Relaxed structures from a DFT study of the reaction Y-O + H2O → Y-OH + H-O of one molecule with one Y-O bond in amorphous Y2Si2O7

They can include metastable forms, forms that only their symmetry keeps from distorting, and reference structures, such as a clean host or a free molecule. Many lattices were held, and may come from another functional. Learned potentials proposed many of the starting structures, and made any amorphous part.

A cell of the film with the gas or its products, at a minimum along the reaction's path (2 H, 71 O, 20 Si and 20 Y atoms), relaxed in r2SCAN+rVV10:
113
Lattice="11.1059 0.0941 0.065 0.0935 11.8725 0.4058 0.0668 0.4114 10.7812" pbc="T T T"
Si 3.237 4.069 0.593
O 8.674 6.171 0.641
O 8.563 8.872 0.646
O 4.838 3.824 0.721
O 2.282 2.77 0.817
O 11.109 7.261 0.835
O 9.581 2.667 0.866
O 0.792 0.479 1.077
O 7 1.77 1.116
Si 8.056 2.986 1.111
Si 10.254 5.892 1.096
O 4.193 10.177 1.12
Y 6.28 5.371 1.504
Si 5.136 11.463 1.471
Si 1.031 10.732 1.602
O 2.684 5.243 1.655
Si 3.05 6.847 1.766
O 6.669 11.062 1.753
O 10.87 9.849 1.977
O 4.663 7.063 2.05
Y 8.72 10.561 2.108
O 4.592 0.386 2.432
O 7.736 3.911 2.433
Y 2.434 1.046 2.569
O 10.193 5.637 2.661
O 2.193 7.777 2.79
O 9.142 0.548 2.877
O 2.028 10.642 2.877
Y 6.702 0.974 3.176
Y 11.096 7.643 3.29
O 9.037 8.72 3.397
O 0.502 1.855 3.513
O 3.17 2.929 3.492
O 5.199 4.843 3.468
O 7.335 6.566 3.482
Si 10.105 1.373 3.883
O 1.176 5.641 4.113
Si 4.513 3.58 4.159
Y 8.807 4.728 4.191
Si 8.233 7.676 4.285
O 5.493 2.305 4.449
O 9.266 2.647 4.439
Y 2.862 9.318 4.378
Y 5.253 6.869 4.461
O 7.118 10.866 4.529
O 4.994 9.184 4.638
Y 1.431 3.546 4.76
O 9.371 6.835 5.094
O 10.293 0.438 5.228
O 3.232 7.019 5.228
O 2.839 11.672 5.228
Si 1.718 6.473 5.39
O 7.232 8.345 5.391
Si 6.343 9.754 5.364
O 0.76 7.814 5.452
O 3.915 3.95 5.648
O 7.628 0.974 5.678
H 7.909 11.924 5.794
O 10.667 4.07 6.094
O 7.613 4.188 6.065
Y 4.258 1.683 6.26
H 6.862 0.902 6.379
O 5.649 6.073 6.434
O 1.945 2.206 6.505
O 1.65 5.291 6.56
Y 9.021 2.554 6.748
O 2.605 9.526 6.668
Si 2.441 11.197 6.712
O 9.852 9.989 6.924
O 6.1 10.175 6.91
Si 10.509 11.43 6.971
Si 6.873 5.231 7.091
Y 9.921 7.85 7.142
O 0.96 11.313 7.316
O 5.877 0.782 7.398
Si 0.156 4.524 7.473
Y 3.883 5.161 7.61
O 9.79 0.571 7.722
O 8.049 6.198 7.652
O 3.449 11.867 7.75
Si 2.178 2.477 8.09
O 2.919 7.162 8.076
Si 2.401 8.692 8.104
O 3.785 2.805 8.222
O 10.884 6.09 8.158
O 6.077 4.393 8.255
Si 6.286 11.108 8.255
O 10.034 3.707 8.418
O 1.33 3.842 8.476
O 0.827 8.545 8.621
O 7.842 11.057 8.746
O 7.934 1.815 8.951
O 1.658 1.411 9.162
O 3.246 9.527 9.153
O 9.171 7.958 9.326
Y 8.987 5.33 9.387
Si 8.763 12.248 9.376
O 5.45 10.604 9.497
Y 1.466 6.552 9.795
Y 5.973 2.737 9.858
O 3.128 5.122 9.873
Y 3.275 11.615 9.938
Y 10.716 9.653 10.428
O 4.757 1.028 10.594
Y 0.405 2.678 10.609
O 6.63 7.582 10.59
Si 8.192 7.994 10.628
O 7.489 4.344 10.675
Y 4.785 8.878 10.667
O 9.572 11.695 10.655
O 10.952 5.26 10.811
O 1.494 10.626 10.894
O 2.897 7.762 11.025

A cell of the film with the gas or its products, at a minimum along the reaction's path (2 H, 71 O, 20 Si and 20 Y atoms), relaxed in r2SCAN+rVV10:
113
Lattice="11.1059 0.0941 0.065 0.0935 11.8725 0.4058 0.0668 0.4114 10.7812" pbc="T T T"
Si 3.196 4.114 0.677
O 8.632 8.937 0.667
O 9.547 2.73 0.752
O 4.811 3.945 0.763
O 8.758 6.186 0.8
O 0.071 7.157 0.83
O 4.499 10.143 0.829
O 2.299 2.798 1.034
Si 10.346 5.87 1.141
O 0.792 0.519 1.236
O 6.958 1.878 1.208
Si 8.065 3.04 1.173
Si 5.214 11.447 1.494
Y 6.297 5.482 1.64
Si 1.115 10.775 1.595
O 2.662 5.3 1.707
O 6.794 11.191 1.7
Si 3.059 6.905 1.771
O 4.673 7.132 2.01
O 10.949 9.921 2.014
Y 8.784 10.484 2.281
O 4.636 0.159 2.566
O 7.861 3.934 2.553
Y 2.473 1.025 2.703
O 10.378 5.515 2.693
O 2.288 10.657 2.7
O 9.094 0.723 2.752
O 2.231 7.875 2.78
Y 6.794 0.827 3.19
H 6.717 3.353 3.333
Y 0.118 7.46 3.296
O 9.168 8.573 3.39
O 7.338 6.55 3.484
O 0.347 1.979 3.645
O 4.941 5.086 3.605
O 5.964 2.798 3.733
O 3.361 2.793 3.818
Si 10.01 1.311 3.964
O 1.363 5.692 4.138
Si 4.674 3.656 4.265
Y 9.136 4.584 4.308
Si 8.323 7.561 4.279
O 7.467 10.679 4.266
Y 3.012 9.451 4.359
Y 5.339 6.987 4.603
O 5.164 9.309 4.667
O 9.048 2.364 4.785
Y 1.495 3.586 4.821
O 9.437 6.718 5.1
O 3.304 7.312 5.181
O 2.522 11.617 5.159
Si 6.614 9.774 5.256
O 10.322 11.868 5.32
Si 1.909 6.515 5.433
O 7.351 8.291 5.398
O 0.761 7.68 5.61
O 6.554 1.212 5.728
O 7.571 4.446 5.843
O 4.592 3.665 5.883
O 10.745 4.181 6.017
O 2.172 5.254 6.443
H 6.815 12.145 6.387
O 2.075 2.279 6.496
Y 4.466 1.519 6.594
O 5.611 6.167 6.628
O 2.462 9.588 6.684
O 6.503 10.544 6.668
Si 2.147 11.239 6.682
Si 10.258 11.351 6.842
Y 8.143 2.527 6.881
O 9.707 9.876 6.997
Si 6.93 5.33 7.057
Y 9.959 7.765 7.155
O 0.676 11.388 7.319
O 9.318 0.577 7.369
Si 10.908 4.419 7.599
O 8.09 6.283 7.649
Y 3.936 5.121 7.704
O 3.143 11.933 7.697
Si 2.131 2.472 8.096
O 10.884 5.961 8.127
O 2.989 7.215 8.133
Si 2.443 8.748 8.133
O 6.44 4.201 8.168
O 9.601 3.69 8.27
Si 6.337 10.632 8.328
O 3.75 2.808 8.361
O 1.065 3.704 8.412
O 5.454 11.978 8.587
O 0.871 8.553 8.675
O 5.892 9.204 8.807
O 7.709 1.68 8.991
O 7.789 10.89 9.017
O 3.294 9.644 9.139
O 1.669 1.44 9.237
Si 8.691 12.189 9.321
O 9.239 7.853 9.437
Y 8.879 5.397 9.469
Y 1.423 6.564 9.757
O 2.996 5.024 9.905
Y 3.363 11.697 9.895
Y 5.933 2.779 10.065
Y 10.776 9.715 10.433
O 9.788 11.787 10.416
Y 4.815 8.693 10.552
Y 0.467 2.657 10.745
Si 8.272 7.992 10.748
O 4.672 1.139 10.803
O 7.431 4.44 10.808
O 10.964 5.257 10.791
O 6.734 7.485 10.793
O 1.542 10.732 10.869
O 2.875 7.735 11.001

A cell of the film after the reaction (2 H, 71 O, 20 Si and 20 Y atoms), relaxed in r2SCAN+rVV10:
113
Lattice="11.1059 0.0941 0.065 0.0935 11.8725 0.4058 0.0668 0.4114 10.7812" pbc="T T T"
O 4.475 0.775 0.085
O 2.842 7.401 0.278
O 8.646 8.827 0.431
O 9.469 2.908 0.569
O 8.802 6.136 0.578
Si 3.246 4.085 0.686
O 11.159 7.326 0.765
O 4.395 10.203 0.836
O 2.252 2.814 0.856
O 4.816 3.78 0.933
O 0.767 0.494 1.091
Si 7.99 3.097 1.104
Si 10.355 5.939 1.074
O 6.992 1.843 1.19
Si 1.088 10.752 1.476
Si 5.146 11.474 1.51
O 6.733 11.184 1.618
O 2.677 5.294 1.687
Y 6.226 5.406 1.664
Si 3.061 6.892 1.806
O 10.92 9.88 1.912
Y 8.732 10.519 2.034
O 4.649 7.118 2.147
O 7.82 3.961 2.483
O 4.657 0.2 2.589
Y 2.449 0.987 2.563
O 2.24 10.59 2.595
O 10.228 5.728 2.651
O 9.118 0.611 2.801
O 2.164 7.805 2.804
Y 6.795 0.922 3.202
Y 11.108 7.725 3.229
O 9.027 8.69 3.381
O 0.468 1.756 3.549
O 3.151 2.877 3.537
O 5.035 4.937 3.628
O 7.34 6.559 3.611
Si 10.076 1.264 3.946
O 1.184 5.623 4.093
Y 8.963 4.752 4.226
Si 4.383 3.62 4.253
Y 2.895 9.369 4.314
O 7.227 10.793 4.321
O 5.643 2.519 4.429
Si 8.244 7.701 4.364
O 9.306 2.551 4.603
Y 5.298 6.901 4.665
O 5.028 9.218 4.675
Y 1.326 3.48 4.755
H 6.42 3.137 4.875
O 2.519 11.527 4.988
O 9.359 6.878 5.219
O 3.241 7.055 5.228
Si 1.729 6.496 5.327
Si 6.399 9.854 5.3
O 0.775 7.849 5.403
O 7.256 8.42 5.467
O 10.279 11.972 5.521
O 7.228 4.037 5.578
O 3.886 3.804 5.788
O 7.202 1.302 6.063
O 10.558 4.284 6.114
H 7.481 0.396 6.261
O 1.548 2.335 6.534
O 1.653 5.379 6.549
Si 2.413 11.299 6.566
Y 5.023 1.712 6.739
O 5.657 5.982 6.675
O 2.646 9.614 6.654
O 6.159 10.587 6.731
Y 8.895 2.763 6.899
Si 6.692 4.777 6.956
Si 10.532 11.483 7.036
Y 10.158 7.889 7.179
O 0.996 11.445 7.313
O 10.008 10.015 7.389
O 3.46 12.134 7.421
Si 0.249 4.547 7.484
O 9.775 0.759 7.635
O 8.11 5.027 7.652
Y 3.732 5.07 7.693
O 5.862 3.693 7.865
Si 2.087 2.452 8.034
O 3.081 7.24 8.131
Si 2.56 8.782 8.103
O 10.919 6.078 8.242
O 3.691 2.606 8.32
Si 6.397 10.779 8.376
O 10.341 3.586 8.498
O 1.564 4 8.458
O 0.981 8.559 8.631
O 7.933 11.198 8.655
O 5.555 12.114 8.826
Si 8.705 0.499 8.94
O 7.934 1.922 9.007
O 1.529 1.421 9.129
O 8.89 7.652 9.093
O 6.175 9.399 9.1
O 3.425 9.713 9.078
Y 9.121 5.108 9.527
Y 1.562 6.585 9.816
Y 3.362 11.81 9.786
Y 5.897 2.69 10.033
O 3.298 5.161 9.955
Y 10.759 9.746 10.278
Si 8.162 7.891 10.533
Y 0.425 2.692 10.606
Y 4.851 8.766 10.621
O 9.618 11.777 10.601
O 7.306 4.431 10.705
O 1.501 10.726 10.734
O 11.149 5.271 10.891
O 6.644 7.429 10.868

A cell of the film with the gas or its products, at a minimum along the reaction's path (2 H, 71 O, 20 Si and 20 Y atoms), relaxed in r2SCAN+rVV10:
113
Lattice="11.3825 -0.0127 -0.055 -0.011 11.2241 0.1663 -0.0553 0.1671 11.233" pbc="T T T"
O 5.82 5.364 0.057
O 2.883 2.38 0.227
H 3.104 4.746 0.207
O 8.02 4.036 0.312
Si 7.433 5.567 0.253
O 1.486 6.461 0.308
Si 1.223 8.081 0.37
O 8.672 9.321 0.454
Y 10.034 3.001 0.574
O 10.989 8.324 0.568
H 4.558 5.049 0.919
Si 0.29 5.454 0.883
O 3.68 4.562 0.982
O 0.108 0.828 1.072
O 0.771 3.971 1.221
O 2.127 8.905 1.33
O 3.175 11.216 1.281
O 5.354 2.558 1.614
Y 4.496 9.483 1.595
O 7.76 6.091 1.777
O 4.261 7.179 1.764
O 6.108 11.085 1.765
Y 8.365 11.067 2.026
O 11.033 6.234 2.09
Y 9.26 7.607 2.268
Si 5.802 1.221 2.417
Y 2.425 3.173 2.486
Y 7.117 4.003 2.558
O 9.561 3.214 2.741
Y 1.411 10.576 2.66
O 10.343 9.671 2.809
O 7.288 1.694 2.943
Si 4.1 6.257 3.071
O 2.741 5.363 3.201
O 7.769 9.19 3.205
O 5.347 5.255 3.361
O 3.408 9.731 3.519
O 2.348 1.062 3.696
O 5.018 0.848 3.796
O 9.271 0.426 3.886
O 0.718 3.522 3.891
O 1.403 8.115 3.893
Si 10.505 3.529 4.051
Y 0.864 5.99 4.081
Si 10.206 10.37 4.278
O 10.244 5.113 4.434
O 3.966 7.269 4.444
Si 2.848 8.541 4.43
O 3.791 3.004 4.468
O 8.57 7.168 4.524
Si 3.681 1.391 4.567
O 7.322 3.934 4.721
Si 8.011 8.661 4.715
O 0.333 10.659 4.773
Y 7.94 1.815 5.102
O 9.956 2.755 5.401
Y 5.143 4.386 5.446
O 9.341 9.49 5.414
O 6.68 8.921 5.619
Y 8.683 5.313 5.85
O 2.892 9.033 5.973
O 3.594 0.837 6.106
O 1.257 6.237 6.159
O 6.903 0.299 6.329
O 6.262 6.132 6.367
Y 1.645 10.916 6.426
O 6.081 2.75 6.81
Y 4.416 7.7 6.833
Si 6.715 9.98 6.894
O 3.862 5.309 7.038
O -0.011 0.721 7.195
O 8.469 3.539 7.484
O 10.586 5.005 7.489
Si 0.737 5.559 7.47
O 5.286 9.813 7.646
Y 10.531 2.586 7.736
O 0.722 9.293 7.689
O 8.26 6.482 7.773
O 7.928 9.463 7.819
Y 5.032 0.933 7.935
Si 6.686 6.183 7.937
Y 9.995 10.32 7.874
Si 6.989 3.332 8.017
O 1.611 4.273 7.993
Si 3.26 4.386 8.232
O 3.944 2.935 8.398
O 8.986 1.036 8.494
O 3.043 7.811 8.518
O 6.421 4.726 8.642
O 0.632 6.782 8.622
Si 1.488 8.214 8.609
O 5.77 7.256 8.717
Y 9.814 6.43 9.228
O 6.807 2.335 9.314
O 9.757 8.644 9.442
Si 7.904 1.083 9.725
O 3.522 5.063 9.692
Y 7.01 8.934 9.846
O 6.886 11.084 9.785
O 11.004 2.259 9.956
O 1.665 0.53 10.148
O 4.314 0.96 10.054
O 1.381 8.794 10.114
O 10.631 10.803 10.307
O 7.98 6.819 10.461
Y 4.185 7.048 10.517
Y 4.766 3.283 10.623
Si 0.179 0.904 10.685
Si 9.992 9.41 10.839
O 10.466 5.311 10.944
O 5.195 8.851 10.943
Si 2.995 1.012 10.989
O 8.533 1.365 11.204

A cell of the film with the gas or its products, at a minimum along the reaction's path (2 H, 71 O, 20 Si and 20 Y atoms), relaxed in r2SCAN+rVV10:
113
Lattice="11.3825 -0.0127 -0.055 -0.011 11.2241 0.1663 -0.0553 0.1671 11.233" pbc="T T T"
O 2.912 2.544 0.132
O 5.887 5.281 0.067
Si 7.476 5.562 0.242
O 8.091 4.04 0.278
O 1.513 6.533 0.342
Si 1.203 8.149 0.348
O 8.65 9.329 0.444
H 3.108 3.837 0.481
Y 10.068 3.024 0.581
O 10.971 8.35 0.584
Si 0.325 5.501 0.914
O 3.556 4.659 0.966
O 0.131 0.897 1.089
O 3.174 0.179 1.171
O 0.774 4.013 1.291
O 2.112 9.026 1.268
H 4.358 4.346 1.43
Y 4.432 9.543 1.526
O 5.318 2.64 1.581
O 6.053 11.14 1.721
O 7.792 6.083 1.771
O 4.203 7.223 1.85
Y 8.309 11.075 2.001
O 11.049 6.277 2.117
Y 9.256 7.638 2.244
Si 5.759 1.281 2.371
Y 7.144 4.03 2.544
Y 2.315 3.175 2.659
O 9.554 3.242 2.746
Y 1.396 10.608 2.68
O 10.326 9.692 2.795
O 7.256 1.729 2.894
Si 4.077 6.266 3.127
O 7.742 9.197 3.191
O 5.32 5.238 3.344
O 2.726 5.358 3.294
O 3.431 9.754 3.499
O 5.01 0.908 3.774
O 2.316 1.046 3.791
O 9.219 0.436 3.855
O 1.442 8.152 3.89
O 0.677 3.515 3.98
Si 10.457 3.541 4.082
Y 0.838 6.05 4.121
Si 10.166 10.391 4.259
Si 2.892 8.572 4.436
O 3.744 2.997 4.52
O 10.231 5.125 4.462
O 8.567 7.178 4.511
O 3.979 7.278 4.49
Si 3.685 1.379 4.606
O 7.323 3.94 4.702
Si 7.988 8.664 4.7
O 0.288 10.686 4.768
Y 7.89 1.8 5.079
O 9.908 2.731 5.401
Y 5.153 4.373 5.432
O 9.31 9.509 5.397
O 6.665 8.901 5.618
Y 8.655 5.332 5.862
O 2.925 9.069 5.976
O 3.626 0.796 6.127
O 1.24 6.267 6.192
O 6.902 0.26 6.334
O 6.279 6.082 6.374
Y 1.631 10.918 6.407
O 6.113 2.704 6.76
Y 4.369 7.666 6.906
Si 6.72 9.939 6.907
O 3.839 5.292 6.965
O -0.005 0.714 7.207
O 8.48 3.53 7.474
O 10.586 4.992 7.503
Si 0.731 5.559 7.494
O 0.704 9.268 7.641
Y 10.525 2.575 7.733
O 5.31 9.776 7.699
O 8.246 6.421 7.813
O 7.932 9.417 7.828
Y 5.045 0.891 7.946
Y 9.988 10.296 7.855
Si 7.004 3.289 7.974
O 1.622 4.273 7.99
Si 6.666 6.139 7.954
Si 3.277 4.364 8.172
O 3.97 2.911 8.312
O 8.984 1.004 8.491
O 6.394 4.656 8.631
O 0.612 6.775 8.648
O 3.002 7.792 8.553
Si 1.461 8.215 8.607
O 5.751 7.198 8.726
Y 9.817 6.441 9.245
O 6.812 2.298 9.276
O 9.786 8.658 9.439
O 3.626 5.027 9.606
Si 7.907 1.047 9.722
Y 6.895 8.889 9.844
O 6.872 11.057 9.796
O 10.995 2.277 9.957
O 4.344 1.018 10.084
O 1.289 8.848 10.084
O 1.69 0.615 10.178
O 10.643 10.827 10.347
Y 4.931 3.385 10.472
O 7.995 6.849 10.477
Si 0.186 0.933 10.7
Y 4.1 6.806 10.811
Si 9.976 9.43 10.837
Si 3.018 1.14 10.999
O 10.517 5.349 10.965
O 5.11 8.732 10.975
O 8.525 1.363 11.197

A cell of the film after the reaction (2 H, 71 O, 20 Si and 20 Y atoms), relaxed in r2SCAN+rVV10:
113
Lattice="11.3825 -0.0127 -0.055 -0.011 11.2241 0.1663 -0.0553 0.1671 11.233" pbc="T T T"
O 2.877 2.541 0.105
Si 7.518 5.556 0.214
O 8.105 4.025 0.292
O 1.528 6.572 0.329
Si 1.215 8.189 0.314
O 8.651 9.328 0.436
Y 10.106 3.023 0.577
O 10.988 8.374 0.578
O 3.794 4.696 0.923
Si 0.325 5.535 0.861
O 0.078 0.889 1.094
O 0.831 4.053 1.167
O 2.129 9.083 1.212
O 3.118 0.27 1.291
H 4.577 4.849 1.475
Y 4.432 9.615 1.489
O 5.297 2.596 1.694
O 7.781 6.072 1.753
O 6.066 11.141 1.795
O 4.301 7.296 1.855
Y 8.326 11.078 2.02
O 11.037 6.268 2.08
Y 9.24 7.636 2.225
Y 2.551 3.319 2.354
Si 5.77 1.253 2.489
Y 7.211 4.014 2.572
O 9.578 3.246 2.737
Y 1.403 10.605 2.745
O 10.303 9.67 2.797
O 7.271 1.72 2.968
Si 4.151 6.322 3.12
O 2.793 5.421 3.199
O 7.728 9.176 3.184
O 5.379 5.273 3.34
O 3.484 9.713 3.455
O 0.766 3.544 3.792
O 9.218 0.403 3.89
O 4.997 0.882 3.869
O 1.484 8.151 3.87
Si 10.565 3.533 4.031
Y 0.889 6.022 4.047
O 2.291 0.853 4.072
Si 10.141 10.336 4.277
Si 2.931 8.574 4.425
O 3.724 3.003 4.473
O 10.294 5.11 4.455
O 8.509 7.132 4.487
O 4.015 7.275 4.511
Si 3.678 1.397 4.7
O 7.328 3.931 4.729
Si 7.952 8.627 4.691
O 0.248 10.595 4.816
Y 7.966 1.816 5.138
O 10.026 2.724 5.365
Y 5.146 4.368 5.424
O 9.279 9.443 5.395
O 6.647 8.907 5.63
Y 8.693 5.308 5.838
O 2.968 9.102 5.954
O 1.291 6.191 6.13
O 3.67 0.892 6.263
O 6.952 0.278 6.353
O 6.227 6.105 6.37
Y 1.672 10.964 6.365
O 6.016 2.719 6.806
Y 4.426 7.729 6.903
Si 6.75 9.961 6.91
O 3.856 5.211 7.078
O 0.028 0.714 7.225
O 8.441 3.449 7.386
Si 0.717 5.521 7.42
O 10.559 4.999 7.454
O 0.718 9.234 7.586
Y 10.541 2.561 7.724
O 5.343 9.789 7.715
O 8.245 6.413 7.776
O 7.956 9.416 7.827
Y 10.031 10.288 7.836
O 1.54 4.152 7.888
Si 6.666 6.137 7.936
Si 6.973 3.283 7.979
Y 5.062 0.878 8.067
Si 3.178 4.246 8.155
O 9.006 1.001 8.497
O 3.93 2.89 8.526
O 3.032 7.794 8.534
O 6.415 4.669 8.624
O 0.661 6.726 8.587
Si 1.482 8.195 8.558
O 5.765 7.195 8.736
Y 9.835 6.466 9.194
O 6.822 2.299 9.292
O 9.798 8.662 9.428
Si 7.925 1.056 9.724
O 3.205 5.021 9.67
Y 6.935 8.892 9.835
O 6.885 11.064 9.794
O 11.023 2.274 9.952
O 1.27 8.831 10.029
O 1.678 0.556 10.227
O 4.339 0.912 10.209
H 2.576 4.592 10.292
O 10.63 10.827 10.329
O 8.064 6.856 10.476
Si 0.171 0.918 10.711
Y 4.852 3.376 10.735
Y 4.154 6.862 10.847
Si 9.978 9.432 10.829
O 10.521 5.373 10.911
O 5.136 8.76 10.957
Si 2.978 1.123 11.053
O 8.535 1.362 11.205
O 5.883 5.494 11.169

A cell of the film with the gas or its products, at a minimum along the reaction's path (2 H, 71 O, 20 Si and 20 Y atoms), relaxed in r2SCAN+rVV10:
113
Lattice="11.1059 0.0941 0.065 0.0935 11.8725 0.4058 0.0668 0.4114 10.7812" pbc="T T T"
O 8.584 9.055 0.546
O 9.475 2.541 0.571
O 4.756 4.083 0.625
Si 3.125 4.198 0.587
O 8.696 6.324 0.747
O 4.039 0.509 0.787
O 0.065 7.209 0.76
O 2.291 2.85 0.926
O 4.457 9.867 0.983
Si 8.071 3.002 1.102
Si 10.285 5.955 1.112
O 6.816 1.968 1.183
O 0.774 0.594 1.35
O 2.589 5.352 1.638
Y 6.426 5.48 1.581
Si 3.107 6.933 1.707
Si 1.006 10.836 1.748
O 6.652 11.241 1.691
Si 5.042 11.127 1.81
O 4.714 6.964 2.036
O 10.827 9.972 2.028
Y 8.675 10.41 2.303
O 7.991 3.906 2.447
Y 2.722 0.98 2.491
O 9.042 0.659 2.694
O 10.343 5.615 2.654
O 2.325 7.919 2.735
O 2.054 10.673 2.967
Y 6.821 0.892 3.165
O 5.267 4.69 3.348
Y 0.173 7.512 3.263
O 9.154 8.456 3.267
O 4.686 11.354 3.398
O 7.3 6.52 3.505
O 3.2 2.837 3.601
O 10.839 2.631 3.686
Si 9.801 1.389 3.938
Si 4.611 3.489 4.139
O 1.378 5.733 4.121
Y 9.174 4.422 4.233
Si 8.39 7.449 4.251
Y 3.304 9.548 4.309
O 7.461 10.694 4.276
O 5.528 2.154 4.388
Y 5.214 6.66 4.442
O 5.425 8.899 4.468
O 8.531 2.06 4.772
Y 1.431 3.642 4.778
O 9.519 6.588 5.02
O 3.293 7.286 5.209
Si 6.715 9.595 5.173
O 2.904 11.869 5.33
O 10.592 12.103 5.255
Si 1.851 6.568 5.441
O 7.713 8.315 5.473
O 4.181 3.955 5.644
O 0.73 7.749 5.579
O 7.559 4.42 5.825
O 10.679 4.093 5.997
Y 4.196 1.643 6.178
O 1.966 2.245 6.471
O 1.956 5.341 6.519
O 5.61 6.182 6.568
O 2.584 9.651 6.62
O 6.295 10.164 6.61
O 9.89 10.019 6.826
Si 2.388 11.315 6.762
Si 10.472 11.489 6.752
Y 8.009 2.504 6.947
Si 6.932 5.357 7
Y 9.922 7.866 7.041
O 6.125 0.746 7.072
O 9.508 0.709 7.277
O 0.877 11.469 7.299
Si 10.827 4.422 7.56
Y 3.848 5.206 7.583
O 8.042 6.351 7.604
O 3.409 11.96 7.83
Si 2.361 8.781 8.041
Si 6.458 11.014 7.965
Si 2.104 2.502 8.072
O 6.408 4.232 8.125
O 10.813 5.978 8.074
O 3.031 7.303 8.112
O 3.697 2.953 8.194
O 9.468 3.763 8.204
O 0.933 3.639 8.403
H 5.705 0.986 8.456
O 0.79 8.534 8.525
O 7.914 10.963 8.694
O 7.872 1.661 9.026
O 5.471 10.436 9.072
O 3.04 9.681 9.158
Si 8.859 12.212 9.181
O 1.754 1.46 9.251
O 9.266 7.947 9.35
O 5.356 1.006 9.43
Y 8.883 5.497 9.396
Y 1.362 6.603 9.697
O 2.904 5.077 9.811
H 5.998 0.459 9.934
Y 3.332 11.664 10.047
Y 5.858 3.096 10.05
Y 4.791 8.754 10.273
O 9.934 11.74 10.251
Y 10.844 9.75 10.431
O 6.72 7.614 10.508
Si 8.262 8.102 10.622
Y 0.45 2.65 10.725
O 7.473 4.48 10.752
O 10.86 5.307 10.77
O 2.952 7.746 10.932
O 1.552 10.778 11.055

A cell of the film after the reaction (2 H, 71 O, 20 Si and 20 Y atoms), relaxed in r2SCAN+rVV10:
113
Lattice="11.1059 0.0941 0.065 0.0935 11.8725 0.4058 0.0668 0.4114 10.7812" pbc="T T T"
O 8.604 9.062 0.542
O 4.308 0.703 0.594
O 9.415 2.499 0.636
Si 3.039 4.224 0.6
O 4.668 4.084 0.658
O 8.639 6.316 0.729
O 11.11 7.287 0.765
O 2.229 2.849 0.885
O 4.58 10.042 0.884
Si 10.239 5.939 1.067
Si 8.032 3.012 1.18
O 0.821 0.546 1.337
O 6.79 1.99 1.445
Y 6.364 5.457 1.587
Si 1.125 10.799 1.623
O 2.514 5.345 1.697
Si 2.979 6.924 1.708
O 6.814 11.242 1.68
Si 5.209 11.285 1.724
O 4.618 7.007 1.91
O 10.951 9.937 1.995
Y 8.759 10.441 2.321
Y 2.786 0.985 2.432
O 8.016 4.028 2.445
O 10.354 5.594 2.606
O 2.335 10.619 2.668
O 9.074 0.605 2.764
O 2.262 7.864 2.813
Y 0.112 7.446 3.285
O 9.145 8.473 3.279
O 4.809 11.601 3.287
Y 6.825 0.883 3.411
O 5.226 4.691 3.386
O 7.141 6.669 3.405
O 3.218 2.829 3.511
O 10.908 2.581 3.702
Si 9.862 1.351 3.971
Si 4.551 3.484 4.194
Y 9.275 4.367 4.222
O 1.301 5.679 4.247
Si 8.306 7.45 4.188
Y 3.189 9.541 4.324
Y 5.076 6.683 4.392
O 7.409 10.677 4.41
O 5.317 8.95 4.533
O 5.528 2.247 4.621
O 8.585 2.056 4.769
Y 1.521 3.577 4.849
O 9.418 6.546 4.942
O 2.652 11.684 5.093
O 3.193 7.287 5.287
Si 6.645 9.55 5.253
O 10.619 12.078 5.319
Si 1.744 6.578 5.535
O 7.675 8.277 5.468
O 3.943 4.034 5.615
O 0.606 7.755 5.587
O 7.627 4.388 5.751
O 10.695 4.043 6.021
O 5.603 6.121 6.422
O 1.985 2.216 6.518
O 2.631 9.67 6.644
Si 2.418 11.36 6.647
O 6.495 0.631 6.721
Y 4.516 1.931 6.692
O 1.856 5.472 6.73
O 6.275 9.931 6.794
Si 10.544 11.483 6.823
Y 8.024 2.47 6.931
Si 6.888 5.259 6.901
O 9.952 10.012 6.905
Y 9.742 7.851 6.984
O 0.958 11.487 7.341
O 9.594 0.724 7.355
Si 10.725 4.431 7.571
Y 3.845 5.337 7.614
O 7.914 6.29 7.606
O 3.552 11.976 7.614
O 6.299 4.07 7.923
Si 6.687 11.055 7.859
O 10.658 5.999 8.04
Si 2.006 2.597 8.086
Si 2.505 8.861 8.097
O 9.368 3.76 8.208
O 3.175 7.391 8.22
O 3.496 3.238 8.266
O 0.782 3.64 8.458
O 0.95 8.638 8.62
O 8.082 10.872 8.679
H 6.068 1.101 8.762
O 5.138 1.408 8.812
O 7.778 1.527 9.052
O 3.338 9.772 9.113
O 1.772 1.489 9.233
O 5.737 10.691 9.227
Si 8.917 12.191 9.227
O 9.212 7.939 9.314
Y 8.748 5.473 9.404
Y 1.255 6.608 9.587
O 2.826 5.197 9.871
Y 3.446 11.795 9.92
H 6.318 10.892 9.987
Y 5.71 2.851 10.336
O 9.963 11.78 10.346
Y 10.87 9.746 10.415
O 6.687 7.674 10.5
Y 4.695 8.69 10.452
Si 8.246 8.119 10.616
Y 0.384 2.593 10.741
O 10.772 5.286 10.717
O 7.37 4.385 10.769
O 1.599 10.819 10.884
O 2.774 7.822 10.969
